Relaxed structures from a DFT study of an adatom of Cl on free-standing monolayer GeS (puckered)

They can include metastable forms and reference structures, such as a clean host or a free molecule. Learned potentials proposed many of the starting structures, and made any amorphous part.

A slab (ClGe50S50, charge +2, net moment 1 μB), relaxed in r2SCAN+rVV10:
101
Lattice="17.6653 0 0 0 23.0312 0 0 0 19" pbc="T T F"
Ge 0.001 9.13 7.336
Ge 3.536 9.134 7.338
Ge 7.066 9.136 7.339
Ge 10.597 9.134 7.337
Ge 14.132 9.13 7.336
Ge 0.005 4.547 7.398
Ge 3.547 4.53 7.386
Ge 7.066 4.517 7.394
Ge 10.586 4.53 7.386
Ge 14.129 4.547 7.398
Ge 0.002 13.728 7.353
Ge 14.132 13.728 7.353
Ge 3.533 13.752 7.366
Ge 7.067 13.77 7.375
Ge 10.6 13.752 7.366
Ge 0.015 18.323 7.401
Ge 14.119 18.323 7.4
Ge 3.529 18.425 7.484
Ge 7.067 18.428 7.49
Ge 10.605 18.425 7.483
Ge 3.563 23.013 7.505
Ge 7.067 22.99 7.494
Ge 10.57 23.014 7.505
Ge 0.053 0.052 7.571
Ge 14.08 0.052 7.571
S 1.773 2.939 7.746
S 12.36 2.939 7.746
S 1.773 7.536 7.672
S 5.305 7.542 7.674
S 8.828 7.541 7.674
S 12.36 7.536 7.672
S 15.899 7.53 7.672
S 1.776 12.143 7.675
S 12.357 12.143 7.674
S 15.899 12.131 7.665
S 5.307 12.169 7.692
S 8.826 12.169 7.692
S 15.899 16.751 7.729
S 5.303 2.928 7.764
S 8.83 2.928 7.764
S 15.899 2.948 7.761
S 1.776 16.78 7.762
S 5.292 16.831 7.785
S 8.842 16.831 7.785
S 12.358 16.78 7.761
S 1.764 21.425 7.837
S 5.302 21.393 7.837
S 8.831 21.393 7.837
S 12.369 21.426 7.837
S 15.899 21.447 7.898
S 0.004 9.833 9.644
S 3.54 9.843 9.644
S 7.067 9.847 9.645
S 10.593 9.843 9.644
S 14.129 9.833 9.643
S 0.006 5.269 9.693
S 3.539 5.268 9.68
S 7.067 5.267 9.685
S 10.594 5.268 9.68
S 14.127 5.269 9.693
S 0.001 14.403 9.678
S 3.537 14.439 9.689
S 10.597 14.439 9.688
S 14.132 14.403 9.678
S 7.067 14.472 9.691
S 0.024 0.741 9.836
S 3.538 0.688 9.805
S 7.067 0.674 9.795
S 10.595 0.688 9.805
S 14.109 0.741 9.836
S 0.053 19.005 9.799
S 14.08 19.005 9.798
S 3.515 19.11 9.808
S 7.067 19.088 9.811
S 10.619 19.109 9.808
Ge 15.899 20.287 9.809
Ge 1.774 6.874 9.991
Ge 5.303 6.867 9.991
Ge 8.831 6.867 9.991
Ge 12.359 6.874 9.991
Ge 15.899 6.875 9.992
Ge 1.766 11.429 9.982
Ge 5.3 11.434 9.993
Ge 8.833 11.434 9.993
Ge 12.367 11.429 9.982
Ge 15.899 11.426 9.976
Ge 15.899 15.974 10.038
Ge 1.802 2.345 10.08
Ge 5.312 2.288 10.09
Ge 8.822 2.289 10.09
Ge 12.331 2.346 10.08
Ge 15.899 2.359 10.09
Ge 1.759 15.991 10.057
Ge 5.292 16.043 10.068
Ge 8.842 16.043 10.068
Ge 12.374 15.991 10.056
Ge 5.309 20.695 10.144
Ge 8.824 20.695 10.144
Ge 1.808 20.758 10.136
Ge 12.326 20.758 10.136
Cl 15.899 21.328 11.664

A slab (ClGe50S50, charge +1), relaxed in r2SCAN+rVV10:
101
Lattice="17.6653 0 0 0 23.0312 0 0 0 19" pbc="T T F"
Ge 3.548 4.549 7.39
Ge 7.066 4.539 7.398
Ge 10.584 4.548 7.39
Ge 0.005 4.559 7.403
Ge 14.127 4.558 7.403
Ge 0.002 9.134 7.378
Ge 3.538 9.142 7.376
Ge 7.066 9.149 7.376
Ge 10.594 9.142 7.376
Ge 14.13 9.134 7.378
Ge 0.002 13.723 7.384
Ge 14.13 13.724 7.385
Ge 3.535 13.752 7.395
Ge 7.066 13.775 7.402
Ge 10.597 13.752 7.395
Ge 0.016 18.307 7.378
Ge 14.117 18.308 7.38
Ge 7.066 22.998 7.44
Ge 0.052 0.051 7.529
Ge 14.08 0.051 7.528
Ge 3.531 18.413 7.451
Ge 7.066 18.418 7.453
Ge 10.602 18.413 7.451
Ge 3.564 23.019 7.456
Ge 10.567 23.019 7.456
S 1.772 2.941 7.716
S 5.301 2.93 7.725
S 8.831 2.93 7.724
S 12.36 2.94 7.716
S 15.899 2.949 7.735
S 1.771 7.533 7.689
S 5.304 7.538 7.685
S 8.828 7.538 7.685
S 12.361 7.533 7.689
S 15.899 7.527 7.691
S 1.774 12.137 7.694
S 12.358 12.137 7.694
S 15.899 12.126 7.689
S 5.305 12.163 7.705
S 8.827 12.164 7.705
S 15.899 16.739 7.71
S 1.773 16.765 7.735
S 12.36 16.766 7.735
S 5.289 16.814 7.751
S 8.843 16.814 7.75
S 1.761 21.421 7.772
S 5.3 21.386 7.758
S 8.832 21.386 7.758
S 12.371 21.42 7.771
S 15.899 21.444 7.852
S 7.066 0.655 9.743
S 0.006 5.247 9.702
S 3.539 5.248 9.69
S 7.066 5.246 9.696
S 10.593 5.247 9.689
S 14.126 5.247 9.702
S 0.003 9.826 9.686
S 3.539 9.836 9.685
S 7.066 9.84 9.685
S 10.593 9.836 9.685
S 14.129 9.826 9.686
S 0 14.413 9.704
S 3.536 14.447 9.711
S 10.597 14.447 9.711
S 14.132 14.413 9.704
S 7.066 14.48 9.714
S 0.025 0.727 9.79
S 3.539 0.669 9.758
S 10.593 0.668 9.757
S 14.108 0.726 9.79
S 0.055 19.011 9.766
S 14.077 19.011 9.768
S 3.515 19.116 9.766
S 7.066 19.093 9.766
S 10.617 19.117 9.766
Ge 15.899 20.287 9.762
Ge 1.808 2.332 10.038
Ge 5.315 2.28 10.041
Ge 8.817 2.279 10.041
Ge 12.324 2.331 10.038
Ge 1.777 6.859 9.998
Ge 5.304 6.859 9.994
Ge 8.828 6.859 9.994
Ge 12.355 6.859 9.998
Ge 15.899 6.857 10.001
Ge 1.77 11.43 10.002
Ge 5.302 11.441 10.008
Ge 8.83 11.441 10.008
Ge 12.362 11.43 10.002
Ge 15.899 11.424 10
Ge 1.764 16.009 10.042
Ge 12.368 16.01 10.042
Ge 15.899 15.99 10.029
Ge 5.294 16.068 10.046
Ge 8.839 16.069 10.046
Ge 15.899 2.343 10.051
Ge 5.313 20.715 10.068
Ge 8.819 20.714 10.068
Ge 1.815 20.773 10.07
Ge 12.317 20.774 10.07
Cl 15.91 21.33 11.624

A slab (ClGe50S50, net moment 1 μB), relaxed in r2SCAN+rVV10:
101
Lattice="17.6653 0 0 0 23.0312 0 0 0 19" pbc="T T F"
Ge 0.028 22.986 7.071
Ge 14.106 22.986 7.067
Ge 14.137 4.547 7.196
Ge 17.662 4.547 7.2
Ge 3.528 4.558 7.211
Ge 7.066 4.556 7.205
Ge 10.604 4.557 7.205
Ge 0.001 9.165 7.249
Ge 7.065 9.163 7.249
Ge 10.599 9.163 7.245
Ge 14.133 9.164 7.245
Ge 3.533 18.383 7.236
Ge 7.065 18.366 7.225
Ge 10.599 18.382 7.228
Ge 14.143 18.393 7.242
Ge 17.657 18.395 7.25
Ge 3.534 22.952 7.159
Ge 7.065 22.97 7.174
Ge 10.597 22.952 7.152
Ge 3.533 9.163 7.252
Ge 0 13.772 7.266
Ge 3.529 13.775 7.263
Ge 7.065 13.779 7.261
Ge 10.604 13.774 7.255
Ge 14.134 13.771 7.261
S 15.9 21.432 7.254
S 12.369 21.344 7.447
S 1.766 2.945 7.493
S 5.297 2.946 7.489
S 8.835 2.946 7.486
S 12.367 2.945 7.488
S 15.899 2.933 7.486
S 1.766 7.555 7.542
S 5.3 7.554 7.545
S 8.832 7.554 7.541
S 12.366 7.555 7.536
S 15.899 7.557 7.537
S 8.839 16.767 7.546
S 1.764 21.344 7.455
S 5.306 21.357 7.487
S 8.826 21.357 7.483
S 1.765 12.165 7.569
S 5.297 12.172 7.565
S 8.834 12.172 7.561
S 12.368 12.165 7.561
S 15.9 12.166 7.566
S 1.754 16.793 7.565
S 5.293 16.767 7.551
S 12.379 16.793 7.557
S 15.9 16.784 7.559
S 14.146 0.573 9.396
S 17.652 0.573 9.4
S 3.528 0.62 9.461
S 7.067 0.639 9.474
S 10.605 0.62 9.454
S 3.531 5.227 9.52
S 7.067 5.226 9.515
S 10.602 5.227 9.514
S 14.135 5.225 9.504
S 17.662 5.225 9.508
S 10.599 9.851 9.549
S 3.527 19.106 9.527
S 7.067 19.082 9.518
S 10.605 19.106 9.52
S 0 9.85 9.555
S 14.132 9.849 9.551
S 3.534 9.851 9.556
S 7.067 9.856 9.552
S -0.001 14.475 9.566
S 3.529 14.48 9.562
S 7.067 14.48 9.561
S 10.604 14.48 9.555
S 14.133 14.475 9.561
S 0.012 19.09 9.574
S 14.119 19.09 9.567
Ge 15.897 20.61 9.711
Ge 1.734 2.193 9.779
Ge 5.289 2.235 9.783
Ge 8.844 2.235 9.779
Ge 12.398 2.193 9.773
Ge 15.898 2.168 9.772
Ge 1.76 6.829 9.835
Ge 5.299 6.83 9.838
Ge 8.835 6.831 9.834
Ge 12.372 6.829 9.829
Ge 15.898 6.829 9.83
Ge 5.308 20.702 9.803
Ge 8.826 20.702 9.799
Ge 1.781 20.752 9.79
Ge 12.35 20.752 9.782
Ge 1.766 11.456 9.867
Ge 5.299 11.46 9.863
Ge 8.835 11.461 9.859
Ge 12.366 11.456 9.86
Ge 15.898 11.454 9.865
Ge 1.763 16.084 9.869
Ge 5.299 16.09 9.856
Ge 8.836 16.09 9.851
Ge 12.369 16.084 9.861
Ge 15.898 16.08 9.866
Cl 15.894 20.96 11.933

A slab (ClGe50S50, net moment 1 μB), relaxed in r2SCAN+rVV10:
101
Lattice="17.6653 0 0 0 23.0312 0 0 0 19" pbc="T T F"
Ge 0.027 22.973 7.071
Ge 14.105 22.973 7.067
Ge 3.528 4.542 7.204
Ge 7.065 4.542 7.199
Ge 10.603 4.543 7.201
Ge 14.136 4.531 7.19
Ge 17.662 4.53 7.192
Ge 0 9.149 7.236
Ge 3.533 9.148 7.239
Ge 7.066 9.149 7.24
Ge 10.599 9.149 7.239
Ge 14.132 9.15 7.236
Ge 3.535 18.369 7.23
Ge 7.067 18.352 7.225
Ge 10.598 18.369 7.231
Ge 14.14 18.38 7.239
Ge 17.657 18.378 7.234
Ge 3.535 22.938 7.157
Ge 10.598 22.937 7.155
Ge 7.067 22.955 7.174
Ge 0 13.756 7.252
Ge 3.529 13.759 7.251
Ge 7.066 13.765 7.255
Ge 10.603 13.76 7.252
Ge 14.132 13.757 7.253
S 15.899 21.42 7.255
S 1.766 2.929 7.49
S 5.297 2.932 7.484
S 8.835 2.933 7.483
S 12.366 2.931 7.485
S 15.899 2.917 7.482
S 1.766 7.54 7.53
S 5.3 7.54 7.535
S 8.832 7.54 7.534
S 12.366 7.541 7.529
S 15.899 7.542 7.527
S 5.294 16.753 7.545
S 8.838 16.753 7.546
S 15.899 16.769 7.549
S 1.764 21.33 7.452
S 5.306 21.343 7.487
S 8.827 21.342 7.486
S 12.369 21.33 7.451
S 1.765 12.15 7.554
S 5.298 12.157 7.555
S 8.834 12.157 7.555
S 12.367 12.151 7.555
S 15.899 12.151 7.554
S 1.755 16.778 7.553
S 12.377 16.779 7.557
S 14.144 0.564 9.395
S 17.651 0.561 9.401
S 3.529 0.607 9.459
S 7.066 0.627 9.473
S 10.604 0.609 9.456
S 3.53 5.215 9.512
S 7.066 5.214 9.509
S 10.602 5.215 9.51
S 14.136 5.212 9.497
S 17.661 5.212 9.499
S -0.001 9.835 9.542
S 3.533 9.836 9.543
S 7.066 9.841 9.543
S 10.599 9.836 9.543
S 14.133 9.835 9.542
S 3.529 19.089 9.522
S 7.067 19.067 9.519
S 10.605 19.091 9.523
S -0.001 14.459 9.553
S 3.528 14.463 9.55
S 7.066 14.463 9.556
S 10.604 14.463 9.552
S 14.133 14.459 9.555
S 0.014 19.07 9.56
S 14.119 19.072 9.565
Ge 15.9 20.59 9.71
Ge 1.736 2.18 9.777
Ge 5.29 2.223 9.779
Ge 8.843 2.224 9.778
Ge 12.395 2.184 9.772
Ge 15.898 2.158 9.77
Ge 1.759 6.817 9.824
Ge 5.298 6.819 9.829
Ge 8.834 6.819 9.829
Ge 12.372 6.817 9.823
Ge 15.898 6.816 9.821
Ge 5.298 16.072 9.849
Ge 1.782 20.733 9.784
Ge 5.308 20.686 9.802
Ge 8.826 20.686 9.802
Ge 12.352 20.735 9.785
Ge 1.765 11.441 9.853
Ge 5.298 11.445 9.853
Ge 8.835 11.445 9.853
Ge 12.367 11.441 9.853
Ge 15.899 11.44 9.853
Ge 1.763 16.067 9.857
Ge 8.835 16.072 9.85
Ge 12.369 16.066 9.86
Ge 15.899 16.064 9.855
Cl 15.914 20.932 11.933

A slab (ClGe50S50, net moment 1 μB), relaxed in r2SCAN+rVV10:
101
Lattice="17.6653 0 0 0 23.0312 0 0 0 19" pbc="T T F"
Ge 0.026 22.995 7.069
Ge 14.107 22.995 7.069
Ge 14.135 4.549 7.193
Ge 17.662 4.549 7.193
Ge 3.527 4.558 7.202
Ge 7.066 4.557 7.199
Ge 10.605 4.558 7.202
Ge 0 9.164 7.216
Ge 3.534 9.162 7.218
Ge 7.066 9.162 7.219
Ge 10.599 9.162 7.218
Ge 14.132 9.164 7.216
Ge 0 13.777 7.225
Ge 3.529 13.78 7.223
Ge 7.066 13.785 7.226
Ge 10.603 13.78 7.223
Ge 14.133 13.776 7.225
Ge 3.534 18.393 7.212
Ge 7.066 18.376 7.206
Ge 10.598 18.393 7.213
Ge 14.141 18.403 7.221
Ge 17.656 18.405 7.222
S 15.899 21.439 7.249
Ge 3.534 22.962 7.155
Ge 7.066 22.981 7.174
Ge 10.599 22.962 7.155
S 1.764 21.352 7.444
S 12.369 21.352 7.445
S 1.765 2.947 7.492
S 5.297 2.949 7.487
S 8.836 2.949 7.487
S 12.367 2.947 7.492
S 15.899 2.937 7.485
S 1.766 7.556 7.517
S 5.3 7.555 7.521
S 8.832 7.555 7.521
S 12.366 7.556 7.517
S 15.899 7.558 7.515
S 1.765 12.17 7.526
S 5.298 12.178 7.526
S 8.834 12.178 7.526
S 12.367 12.17 7.526
S 15.899 12.171 7.526
S 1.754 16.802 7.535
S 5.294 16.776 7.523
S 8.839 16.776 7.523
S 12.378 16.801 7.534
S 15.899 16.793 7.53
S 5.306 21.367 7.479
S 8.827 21.367 7.48
S 14.146 0.577 9.4
S 17.652 0.577 9.4
S 3.528 0.624 9.459
S 7.066 0.644 9.476
S 10.605 0.624 9.459
S 3.53 5.238 9.508
S 7.066 5.236 9.505
S 10.602 5.238 9.508
S 14.136 5.237 9.497
S 17.662 5.237 9.497
S 0 9.859 9.519
S 3.534 9.861 9.519
S 7.066 9.866 9.52
S 10.599 9.861 9.52
S 14.133 9.859 9.519
S -0.001 14.477 9.528
S 3.528 14.483 9.524
S 7.066 14.482 9.528
S 10.605 14.483 9.524
S 14.133 14.477 9.528
S 0.013 19.09 9.55
S 3.528 19.106 9.507
S 7.066 19.083 9.502
S 10.604 19.106 9.507
S 14.118 19.088 9.549
Ge 15.897 20.608 9.705
Ge 1.735 2.197 9.779
Ge 5.289 2.24 9.782
Ge 8.844 2.24 9.783
Ge 12.398 2.197 9.778
Ge 15.899 2.173 9.772
Ge 1.761 6.843 9.815
Ge 5.299 6.843 9.819
Ge 8.834 6.843 9.819
Ge 12.372 6.843 9.815
Ge 15.899 6.843 9.812
Ge 1.766 11.465 9.826
Ge 5.298 11.47 9.825
Ge 8.834 11.47 9.825
Ge 12.367 11.466 9.826
Ge 15.899 11.464 9.827
Ge 1.763 16.085 9.835
Ge 5.298 16.09 9.825
Ge 8.835 16.09 9.825
Ge 12.37 16.085 9.835
Ge 15.899 16.081 9.834
Ge 5.307 20.701 9.792
Ge 8.825 20.701 9.793
Ge 12.351 20.749 9.776
Ge 1.781 20.75 9.776
Cl 15.896 20.929 11.931

A slab (ClGe50S50, charge +1), relaxed in HSE06:
101
Lattice="17.7165 0 0 0 23.2662 0 0 0 19" pbc="T T F"
Ge 0.002 9.209 7.336
Ge 3.547 9.218 7.331
Ge 7.087 9.225 7.328
Ge 10.627 9.218 7.33
Ge 14.173 9.209 7.335
Ge 0.007 4.591 7.405
Ge 3.561 4.576 7.39
Ge 7.087 4.567 7.396
Ge 10.614 4.576 7.389
Ge 14.168 4.591 7.405
Ge 0.002 13.86 7.354
Ge 3.544 13.892 7.364
Ge 7.087 13.916 7.369
Ge 10.63 13.892 7.364
Ge 14.172 13.86 7.354
Ge 0.012 18.504 7.399
Ge 14.162 18.504 7.4
Ge 3.578 0.002 7.506
Ge 10.596 0.002 7.506
Ge 3.541 18.62 7.478
Ge 7.087 18.629 7.483
Ge 10.634 18.62 7.479
Ge 7.087 23.243 7.486
Ge 0.053 0.068 7.59
Ge 14.122 0.068 7.589
S 5.32 7.617 7.649
S 8.855 7.617 7.649
S 1.778 2.974 7.735
S 5.318 2.962 7.746
S 8.856 2.962 7.746
S 12.396 2.974 7.734
S 1.777 7.61 7.656
S 12.397 7.61 7.655
S 15.945 7.603 7.661
S 1.78 12.275 7.657
S 5.321 12.305 7.667
S 8.853 12.305 7.667
S 12.394 12.275 7.657
S 15.945 12.262 7.652
S 15.945 16.933 7.723
S 15.945 2.986 7.752
S 1.778 16.97 7.755
S 5.306 17.022 7.765
S 8.868 17.022 7.765
S 12.397 16.97 7.756
S 5.316 21.631 7.807
S 8.858 21.631 7.806
S 1.768 21.672 7.824
S 12.406 21.672 7.824
S 15.945 21.689 7.924
S 0.004 9.934 9.633
S 3.55 9.944 9.63
S 7.087 9.949 9.627
S 10.624 9.944 9.629
S 14.17 9.934 9.633
S 0.007 5.323 9.689
S 3.551 5.324 9.672
S 7.087 5.324 9.677
S 10.624 5.324 9.672
S 14.167 5.323 9.689
S 0.001 14.557 9.672
S 3.546 14.599 9.678
S 7.087 14.633 9.679
S 10.628 14.599 9.678
S 14.174 14.557 9.672
S 3.551 0.707 9.799
S 7.087 0.689 9.782
S 10.624 0.707 9.798
S 0.027 0.776 9.841
S 14.147 0.775 9.841
S 0.051 19.222 9.787
S 14.123 19.223 9.787
S 3.527 19.33 9.791
S 7.087 19.309 9.795
S 10.647 19.33 9.791
Ge 15.946 20.492 9.804
Ge 1.784 6.939 9.967
Ge 5.32 6.939 9.959
Ge 8.854 6.939 9.959
Ge 12.39 6.939 9.966
Ge 15.945 6.936 9.971
Ge 1.776 11.535 9.955
Ge 5.318 11.547 9.959
Ge 8.856 11.547 9.959
Ge 12.399 11.535 9.955
Ge 15.945 11.529 9.953
Ge 1.766 16.149 10.041
Ge 12.408 16.149 10.041
Ge 15.945 16.127 10.024
Ge 5.309 16.213 10.04
Ge 8.865 16.213 10.039
Ge 5.333 2.318 10.065
Ge 8.842 2.318 10.065
Ge 1.82 2.38 10.062
Ge 12.355 2.38 10.061
Ge 15.945 2.399 10.073
Ge 5.329 20.928 10.105
Ge 8.845 20.928 10.104
Ge 1.824 20.982 10.108
Ge 12.35 20.983 10.107
Cl 15.946 21.517 11.672

A slab (ClGe50S50, net moment 1 μB), relaxed in HSE06:
101
Lattice="17.7165 0 0 0 23.2662 0 0 0 19" pbc="T T F"
Ge 3.54 4.598 7.15
Ge 7.087 4.594 7.146
Ge 10.634 4.598 7.149
Ge 14.176 4.59 7.144
Ge 17.715 4.59 7.144
Ge 0.023 23.21 7.055
Ge 3.541 23.178 7.117
Ge 7.087 23.195 7.126
Ge 10.632 23.179 7.117
Ge 14.151 23.21 7.054
Ge 0 9.252 7.187
Ge 3.543 9.251 7.187
Ge 7.087 9.251 7.185
Ge 10.63 9.251 7.185
Ge 14.174 9.252 7.186
Ge 0 13.906 7.208
Ge 3.54 13.908 7.202
Ge 7.087 13.913 7.204
Ge 10.633 13.908 7.201
Ge 14.174 13.905 7.206
Ge 3.544 18.566 7.191
Ge 7.087 18.551 7.182
Ge 10.629 18.566 7.19
Ge 14.181 18.571 7.202
Ge 17.71 18.571 7.204
S 15.945 21.657 7.291
S 1.772 2.988 7.441
S 5.312 2.986 7.435
S 8.861 2.986 7.435
S 12.402 2.988 7.441
S 15.945 2.978 7.437
S 1.767 21.571 7.423
S 5.32 21.585 7.443
S 8.854 21.585 7.442
S 12.406 21.57 7.422
S 1.772 7.644 7.481
S 5.316 7.643 7.482
S 8.858 7.643 7.482
S 12.402 7.644 7.48
S 15.945 7.645 7.481
S 1.771 12.299 7.508
S 5.314 12.305 7.505
S 8.859 12.306 7.505
S 12.403 12.299 7.506
S 15.946 12.3 7.509
S 1.762 16.973 7.519
S 5.31 16.952 7.504
S 8.864 16.952 7.503
S 12.412 16.973 7.517
S 15.945 16.963 7.515
S 3.539 0.643 9.407
S 10.635 0.643 9.407
S 14.179 0.616 9.364
S 17.711 0.616 9.365
S 7.087 0.658 9.416
S 3.543 5.297 9.45
S 7.087 5.294 9.447
S 10.631 5.297 9.449
S 14.175 5.295 9.443
S 17.715 5.295 9.444
S 0 9.96 9.485
S 3.545 9.962 9.484
S 7.087 9.966 9.481
S 10.629 9.962 9.482
S 14.173 9.96 9.484
S 0 14.626 9.503
S 3.541 14.631 9.496
S 7.087 14.633 9.498
S 10.633 14.631 9.495
S 14.173 14.626 9.501
S 0.021 19.275 9.526
S 3.541 19.309 9.476
S 7.087 19.289 9.467
S 10.632 19.309 9.475
S 14.152 19.274 9.525
Ge 1.751 2.23 9.725
Ge 12.423 2.23 9.724
Ge 15.945 2.211 9.72
Ge 5.307 2.256 9.723
Ge 8.867 2.256 9.723
Ge 15.944 20.77 9.714
Ge 1.789 20.949 9.747
Ge 12.384 20.948 9.746
Ge 1.768 6.898 9.768
Ge 5.316 6.899 9.769
Ge 8.859 6.899 9.768
Ge 12.406 6.898 9.767
Ge 15.945 6.898 9.767
Ge 1.772 11.565 9.798
Ge 5.315 11.569 9.795
Ge 8.86 11.569 9.795
Ge 12.402 11.565 9.797
Ge 15.945 11.563 9.8
Ge 1.771 16.232 9.814
Ge 5.314 16.24 9.798
Ge 8.86 16.24 9.798
Ge 12.403 16.232 9.811
Ge 15.944 16.229 9.812
Ge 5.324 20.908 9.752
Ge 8.85 20.908 9.751
Cl 15.945 21.052 11.946

A slab (ClGe50S50, charge -1), relaxed in r2SCAN+rVV10:
101
Lattice="17.6653 0 0 0 23.0312 0 0 0 19" pbc="T T F"
Ge 14.178 22.893 6.813
Ge 17.62 22.894 6.813
Ge 3.521 4.546 6.877
Ge 7.066 4.533 6.876
Ge 10.612 4.546 6.878
Ge 14.139 4.541 6.864
Ge 17.659 4.541 6.864
Ge 3.529 9.182 6.887
Ge 7.066 9.179 6.886
Ge 10.603 9.182 6.887
Ge 14.135 9.192 6.89
Ge 17.663 9.192 6.89
Ge 0.001 13.835 6.945
Ge 3.535 13.797 6.912
Ge 7.066 13.778 6.907
Ge 10.597 13.797 6.912
Ge 14.131 13.835 6.946
Ge 3.537 18.381 6.943
Ge 7.066 18.368 6.936
Ge 10.595 18.381 6.943
Ge 3.482 22.91 6.9
Ge 10.65 22.91 6.9
Ge 7.066 22.955 6.901
Ge 14.152 18.451 7.012
Ge 17.646 18.45 7.012
S 15.899 21.357 7.066
S 5.291 2.938 7.178
S 8.841 2.938 7.178
S 15.899 2.943 7.159
S 1.763 2.95 7.178
S 12.37 2.95 7.178
S 1.761 7.579 7.177
S 5.297 7.572 7.176
S 8.835 7.572 7.176
S 12.371 7.579 7.177
S 15.899 7.584 7.178
S 1.759 12.199 7.205
S 5.298 12.167 7.186
S 8.835 12.167 7.186
S 12.374 12.199 7.205
S 15.899 12.219 7.22
S 1.771 16.791 7.233
S 5.306 16.76 7.232
S 8.827 16.76 7.232
S 12.362 16.791 7.233
S 15.899 16.802 7.246
S 1.744 21.296 7.223
S 12.389 21.295 7.223
S 5.299 21.353 7.216
S 8.833 21.353 7.217
S 3.515 0.629 9.184
S 7.066 0.647 9.19
S 10.618 0.629 9.185
S 14.144 0.616 9.153
S 17.654 0.616 9.153
S 3.53 5.262 9.174
S 7.066 5.254 9.169
S 10.603 5.262 9.174
S 14.137 5.262 9.167
S 17.661 5.262 9.167
S 3.529 9.872 9.185
S 7.066 9.867 9.184
S 10.603 9.872 9.185
S 14.135 9.883 9.19
S 17.663 9.883 9.19
S 7.066 14.438 9.211
S 0.006 14.503 9.243
S 3.542 14.456 9.208
S 10.591 14.456 9.209
S 14.126 14.503 9.243
S 3.549 19.065 9.243
S 7.066 19.066 9.231
S 10.583 19.065 9.244
S 0.048 18.955 9.335
S 14.085 18.955 9.335
Ge 1.721 2.214 9.48
Ge 5.277 2.235 9.477
Ge 8.856 2.235 9.477
Ge 12.411 2.214 9.481
Ge 15.899 2.2 9.473
Ge 1.758 6.862 9.473
Ge 5.298 6.86 9.472
Ge 8.834 6.86 9.472
Ge 12.375 6.862 9.473
Ge 15.899 6.863 9.475
Ge 1.767 11.487 9.495
Ge 5.299 11.477 9.482
Ge 8.833 11.477 9.482
Ge 12.366 11.487 9.495
Ge 15.899 11.493 9.504
Ge 1.787 16.102 9.53
Ge 5.306 16.054 9.521
Ge 8.826 16.054 9.521
Ge 12.346 16.102 9.531
Ge 15.899 16.133 9.546
Ge 1.733 20.643 9.541
Ge 12.399 20.643 9.542
Ge 5.299 20.676 9.522
Ge 8.833 20.676 9.522
Ge 15.899 20.428 10.113
Cl 15.9 19.452 12.187

A slab (ClGe50S50, charge -1), relaxed in HSE06:
101
Lattice="17.7165 0 0 0 23.2662 0 0 0 19" pbc="T T F"
Ge 3.534 4.576 6.829
Ge 7.087 4.559 6.827
Ge 10.64 4.576 6.829
Ge 14.178 4.576 6.818
Ge 17.712 4.577 6.818
Ge 3.54 9.267 6.836
Ge 7.087 9.264 6.834
Ge 10.633 9.267 6.836
Ge 14.176 9.277 6.841
Ge 17.714 9.277 6.841
Ge 14.22 23.098 6.785
Ge 17.67 23.098 6.785
Ge 3.546 13.927 6.871
Ge 7.087 13.907 6.862
Ge 10.627 13.927 6.871
Ge 0.002 13.969 6.911
Ge 14.171 13.969 6.911
Ge 7.087 18.539 6.909
Ge 3.547 18.554 6.921
Ge 10.626 18.554 6.921
Ge 3.483 23.108 6.87
Ge 10.69 23.108 6.87
Ge 7.087 23.158 6.866
Ge 14.193 18.621 7.014
Ge 17.697 18.621 7.014
S 1.769 2.987 7.138
S 5.307 2.966 7.137
S 8.867 2.966 7.137
S 12.404 2.987 7.138
S 15.945 2.983 7.121
S 1.767 7.665 7.128
S 5.313 7.658 7.125
S 8.86 7.658 7.125
S 12.407 7.665 7.128
S 15.945 7.67 7.13
S 5.314 12.296 7.136
S 8.86 12.296 7.136
S 15.945 21.576 7.086
S 1.764 12.33 7.16
S 12.41 12.329 7.16
S 15.945 12.352 7.178
S 5.321 16.931 7.202
S 8.852 16.931 7.202
S 1.776 16.962 7.207
S 12.398 16.962 7.207
S 15.945 16.969 7.226
S 1.742 21.494 7.21
S 12.432 21.494 7.21
S 5.312 21.559 7.192
S 8.861 21.559 7.192
S 3.523 0.636 9.139
S 10.65 0.636 9.139
S 14.181 0.64 9.107
S 17.709 0.64 9.107
S 7.087 0.651 9.142
S 3.542 5.325 9.114
S 7.087 5.315 9.109
S 10.631 5.326 9.114
S 14.177 5.327 9.11
S 17.713 5.327 9.11
S -0.002 9.989 9.133
S 3.541 9.978 9.127
S 7.087 9.972 9.124
S 10.633 9.978 9.127
S 14.175 9.989 9.133
S 0.01 14.645 9.204
S 3.555 14.597 9.163
S 7.087 14.579 9.162
S 10.618 14.597 9.163
S 14.164 14.645 9.204
S 3.563 19.25 9.217
S 7.087 19.255 9.199
S 10.611 19.25 9.217
S 0.06 19.116 9.341
S 14.114 19.116 9.34
Ge 1.731 2.231 9.435
Ge 5.292 2.239 9.428
Ge 8.881 2.239 9.428
Ge 12.442 2.231 9.435
Ge 15.945 2.22 9.427
Ge 1.766 6.925 9.416
Ge 5.316 6.922 9.412
Ge 8.858 6.922 9.412
Ge 12.408 6.925 9.416
Ge 15.945 6.926 9.419
Ge 1.773 11.592 9.44
Ge 5.315 11.583 9.424
Ge 8.858 11.583 9.425
Ge 12.4 11.592 9.44
Ge 15.945 11.597 9.452
Ge 1.796 16.244 9.494
Ge 5.323 16.194 9.48
Ge 8.85 16.193 9.48
Ge 12.377 16.244 9.494
Ge 15.945 16.271 9.515
Ge 1.74 20.822 9.522
Ge 12.434 20.822 9.522
Ge 5.316 20.864 9.491
Ge 8.857 20.864 9.491
Ge 15.945 20.564 10.147
Cl 15.945 19.574 12.215
